Relaxed surfaces of ZnBe3Te4 (P3m1)

Miller indices refer to the conventional cell with roughly a = 4.0 Å, c = 26.9 Å. A slab's termination, or an adsorbate's site, needn't be the most stable one. Unless it was free, the lattice is the bulk crystal's, which may come from another functional.

A (11-20) slab (36 Be, 48 Te and 12 Zn atoms), relaxed in r2SCAN+rVV10:
96
Lattice="7.0148 0 0 0 26.8437 0 0 0 24.385" pbc="T T F"
Te 2.18 2.602 6.533
Te 4.826 25.734 6.617
Te 4.729 6.291 7.046
Te 2.28 9.503 7.131
Te 4.722 12.752 7.148
Te 2.294 16.026 7.149
Te 4.729 19.292 7.132
Te 2.3 22.548 7.098
Zn 2.73 0.198 7.28
Zn 4.244 3.811 7.41
Be 4.36 23.611 7.576
Be 2.679 7.258 7.706
Be 4.327 10.508 7.745
Be 4.332 17.055 7.748
Be 2.693 20.319 7.732
Be 2.685 13.782 7.751
Zn 1.228 3.471 8.817
Zn 5.773 26.731 8.835
Te 5.809 2.529 8.997
Te 1.204 25.848 9.005
Be 5.817 6.958 9.132
Be 1.214 23.389 9.11
Te 1.152 6.129 9.16
Te 5.875 9.431 9.219
Be 1.196 10.261 9.176
Te 1.136 12.723 9.231
Be 5.81 13.54 9.182
Te 5.879 16.003 9.231
Be 1.202 16.827 9.178
Te 1.138 19.291 9.225
Be 5.813 20.123 9.152
Te 5.869 22.596 9.167
Te 2.285 2.566 11.055
Te 4.725 25.839 11.08
Zn 4.699 3.509 11.17
Te 4.684 6.145 11.173
Be 2.339 6.934 11.199
Te 2.343 9.412 11.189
Be 4.675 10.245 11.221
Te 4.661 12.713 11.199
Be 2.335 13.55 11.223
Te 2.353 16.016 11.2
Be 4.681 16.85 11.218
Te 4.668 19.316 11.189
Be 2.333 20.14 11.216
Te 2.339 22.606 11.182
Be 4.684 23.398 11.19
Zn 2.321 26.802 11.164
Zn 1.191 3.509 13.215
Te 1.177 6.145 13.212
Be 5.846 6.934 13.186
Te 5.851 9.412 13.196
Be 1.167 10.245 13.164
Te 1.154 12.713 13.186
Be 5.842 13.55 13.162
Te 5.861 16.016 13.185
Be 1.174 16.85 13.167
Te 1.161 19.316 13.196
Be 5.841 20.14 13.169
Te 5.847 22.606 13.203
Be 1.176 23.398 13.195
Zn 5.829 26.802 13.221
Te 5.792 2.566 13.33
Te 1.217 25.839 13.305
Te 4.659 6.129 15.225
Te 2.367 9.431 15.166
Be 4.704 10.261 15.209
Te 4.643 12.723 15.154
Be 2.303 13.54 15.203
Te 2.371 16.003 15.155
Be 4.71 16.827 15.207
Te 4.645 19.291 15.16
Be 2.306 20.123 15.233
Te 2.361 22.596 15.218
Be 2.31 6.958 15.253
Be 4.722 23.389 15.275
Te 2.302 2.529 15.388
Te 4.712 25.848 15.38
Zn 2.265 26.731 15.55
Zn 4.735 3.471 15.568
Be 0.82 10.508 16.64
Be 6.192 13.782 16.634
Be 0.824 17.055 16.637
Be 6.187 7.258 16.679
Be 6.2 20.319 16.653
Be 0.853 23.611 16.809
Zn 0.736 3.811 16.975
Zn 6.238 0.198 17.105
Te 1.215 12.752 17.237
Te 5.801 16.026 17.236
Te 1.221 6.291 17.339
Te 5.787 9.503 17.255
Te 1.221 19.292 17.253
Te 5.808 22.548 17.287
Te 1.318 25.734 17.768
Te 5.688 2.602 17.852

A (10-10) slab (18 Be, 24 Te and 6 Zn atoms), relaxed in r2SCAN+rVV10 with the first 16 atoms held:
48
Lattice="4.05 0 0 0 26.8437 0 0 0 22.444" pbc="T T F"
Zn 0 0.005 10.637
Te 0 2.606 10.637
Be 0 7.063 10.637
Te 0 9.519 10.637
Be 0 13.589 10.637
Te 0 16.041 10.637
Be 0 20.11 10.637
Te 0 22.562 10.637
Zn 2.025 3.655 11.807
Te 2.025 6.268 11.807
Be 2.025 10.328 11.807
Te 2.025 12.78 11.807
Be 2.025 16.849 11.807
Te 2.025 19.302 11.807
Be 2.025 23.362 11.807
Te 2.025 25.801 11.807
Te 2.025 2.793 6.648
Te 2.025 9.551 7.101
Te 2.025 16.104 7.097
Te 2.025 22.644 7.094
Zn 2.025 0.424 7.467
Be 2.025 13.891 7.74
Be 2.025 20.432 7.744
Be 2.025 7.335 7.754
Zn 0 3.443 8.135
Te 0 25.867 8.157
Te 0 6.177 8.319
Be 0 10.245 8.285
Te 0 12.746 8.307
Be 0 16.786 8.29
Te 0 19.284 8.305
Be 0 23.342 8.276
Te 2.025 9.5 14.134
Te 2.025 16.029 14.139
Be 2.025 6.992 14.168
Be 2.025 13.53 14.154
Be 2.025 20.076 14.151
Te 2.025 22.587 14.15
Te 2.025 2.521 14.263
Zn 2.025 26.63 14.319
Be 0 10.643 14.702
Be 0 17.178 14.701
Be 0 23.723 14.799
Zn 0 3.946 14.859
Te 0 19.392 15.344
Te 0 6.389 15.405
Te 0 12.854 15.351
Te 0 25.84 15.732

A (11-21) slab (36 Be, 48 Te and 12 Zn atoms), relaxed in r2SCAN+rVV10 with the first 36 atoms held:
96
Lattice="7.0148 0 0 3.5074 26.92 0 0 0 26.1791" pbc="T T F"
Te 5.846 2.141 10.893
Zn 1.169 3.188 10.972
Te 1.169 5.793 11.169
Be 5.846 6.586 11.228
Te 5.846 9.035 11.413
Be 8.184 9.841 11.474
Te 8.184 12.287 11.658
Be 5.846 13.093 11.719
Te 5.846 15.539 11.904
Be 8.184 16.345 11.965
Te 8.184 18.79 12.149
Be 5.846 19.596 12.21
Te 5.846 22.042 12.394
Be 8.184 22.839 12.454
Te 8.184 25.271 12.638
Zn 5.846 26.316 12.717
Te 2.338 1.989 12.912
Zn 4.677 3.036 12.991
Te 4.677 5.641 13.188
Be 2.338 6.434 13.248
Te 2.338 8.883 13.432
Be 4.677 9.689 13.493
Te 4.677 12.135 13.678
Be 2.338 12.941 13.739
Te 2.338 15.386 13.923
Be 4.677 16.192 13.984
Te 4.677 18.638 14.168
Be 9.353 19.444 14.229
Te 9.353 21.889 14.414
Be 4.677 22.687 14.474
Te 4.677 25.119 14.657
Zn 9.353 26.164 14.736
Te 5.846 1.837 14.932
Zn 1.169 2.883 15.011
Te 1.169 5.488 15.207
Be 5.846 6.281 15.267
Te 1.241 5.983 7.119
Te 5.792 9.341 7.38
Te 8.232 12.617 7.61
Be 6.346 7.054 7.749
Te 5.796 15.875 7.862
Be 7.823 10.327 8.035
Te 8.235 19.131 8.106
Te 8.326 25.631 8.208
Be 6.198 13.589 8.285
Te 5.808 22.391 8.347
Be 7.834 16.849 8.533
Te 2.121 2.413 8.552
Be 6.202 20.114 8.778
Be 7.86 23.424 8.92
Zn 6.244 26.905 8.987
Be 2.258 6.726 9.091
Te 4.648 5.983 9.18
Zn 4.318 3.441 9.261
Te 2.353 9.179 9.449
Be 4.69 9.975 9.439
Te 4.648 12.428 9.686
Be 2.31 13.236 9.69
Te 2.369 15.685 9.931
Be 4.703 16.501 9.943
Te 4.642 18.952 10.173
Be 9.32 19.781 10.185
Te 9.375 22.245 10.395
Be 4.715 23.044 10.422
Te 4.695 25.495 10.535
Zn 9.273 26.422 10.507
Te 5.892 8.722 15.416
Be 8.237 9.516 15.516
Te 8.157 11.967 15.661
Be 5.816 12.774 15.755
Te 5.881 15.227 15.899
Be 8.217 16.036 16.002
Te 8.148 18.495 16.152
Be 5.806 19.307 16.257
Te 5.867 21.785 16.439
Be 8.234 22.542 16.517
Be 2.757 6.367 16.762
Te 8.186 24.999 16.786
Zn 5.732 25.839 16.919
Te 2.45 1.618 16.965
Be 4.349 9.654 16.978
Zn 4.838 2.794 17.18
Be 2.689 12.91 17.212
Te 4.828 5.384 17.351
Te 2.323 8.563 17.491
Be 4.333 16.163 17.453
Te 4.729 11.847 17.736
Be 2.694 19.417 17.703
Te 2.294 15.103 17.975
Be 4.352 22.705 18.072
Te 4.729 18.354 18.225
Te 9.316 21.607 18.489
Zn 0.722 1.833 18.674
Zn 9.596 26.022 18.651
Te 4.782 24.811 19.135
Te 5.494 1.507 19.541

A (11-22) slab (36 Be, 48 Te and 12 Zn atoms), relaxed in r2SCAN+rVV10 with the first 40 atoms held:
96
Lattice="7.0148 0 0 0 27.1475 0 0 0 27.8867" pbc="T T F"
Te 5.846 8.506 11.62
Te 2.338 21.706 11.563
Be 1.169 9.306 11.74
Be 4.677 22.496 11.683
Te 4.677 24.908 12.046
Te 1.169 11.731 12.106
Be 5.846 12.53 12.227
Zn 2.338 25.945 12.203
Te 2.338 1.368 12.591
Te 5.846 14.955 12.593
Zn 4.677 2.406 12.747
Be 1.169 15.754 12.713
Te 4.677 4.989 13.137
Te 1.169 18.18 13.079
Be 5.846 18.979 13.2
Be 2.338 5.775 13.256
Te 2.338 8.204 13.622
Te 5.846 21.404 13.566
Be 4.677 9.004 13.743
Be 1.169 22.194 13.685
Te 1.169 24.606 14.049
Te 4.677 11.429 14.109
Be 2.338 12.228 14.229
Zn 5.846 25.642 14.205
Te 5.846 1.066 14.593
Te 2.338 14.653 14.595
Zn 1.169 2.104 14.75
Be 4.677 15.452 14.716
Te 1.169 4.687 15.139
Te 4.677 17.877 15.082
Be 2.338 18.676 15.202
Be 5.846 5.473 15.258
Te 5.846 7.902 15.624
Te 2.338 21.102 15.568
Be 1.169 8.701 15.745
Be 4.677 21.892 15.687
Te 1.169 11.127 16.111
Te 4.677 24.304 16.051
Be 5.846 11.926 16.232
Zn 2.338 25.34 16.207
Te 1.146 5.727 7.257
Te 5.794 9.088 7.63
Be 6.209 6.76 7.981
Te 1.214 12.333 8.106
Be 0.806 10.011 8.368
Te 5.794 15.575 8.584
Be 6.196 13.261 8.842
Te 1.211 18.806 9.062
Te 4.66 5.406 9.191
Be 2.393 6.313 9.179
Be 0.814 16.497 9.324
Te 5.802 22.06 9.567
Te 2.366 8.762 9.678
Be 4.692 9.577 9.724
Be 6.2 19.751 9.81
Te 1.347 25.31 9.807
Te 4.645 12.011 10.154
Be 2.313 12.815 10.215
Be 0.838 23.047 10.23
Te 5.609 1.743 10.292
Te 2.367 15.244 10.637
Zn 6.22 26.44 10.597
Be 4.704 16.051 10.704
Zn 0.758 2.794 11.055
Te 4.646 18.481 11.118
Te 1.16 5.312 11.184
Be 5.797 6.077 11.196
Be 2.3 19.276 11.181
Te 5.887 14.356 16.556
Zn 4.657 1.947 16.73
Be 1.21 15.141 16.715
Te 2.31 0.763 16.807
Be 2.734 5.481 16.759
Te 1.139 17.581 17.044
Be 4.312 8.728 17.243
Be 5.811 18.367 17.205
Te 4.8 4.453 17.267
Te 5.873 20.818 17.554
Te 2.277 7.609 17.655
Be 2.713 11.952 17.719
Be 1.212 21.567 17.701
Te 4.75 10.855 18.148
Be 4.341 15.164 18.178
Te 1.153 23.989 18.16
Zn 5.709 24.887 18.366
Te 2.298 14.084 18.627
Be 2.696 18.373 18.663
Te 5.752 0.407 18.769
Zn 1.287 0.387 19.131
Te 4.738 17.294 19.111
Be 4.383 21.566 19.265
Te 2.302 20.503 19.605
Zn 2.539 24.581 20.209
Te 4.854 23.563 20.512
Zn 4.517 26.88 20.9
Te 2.009 26.795 21.484
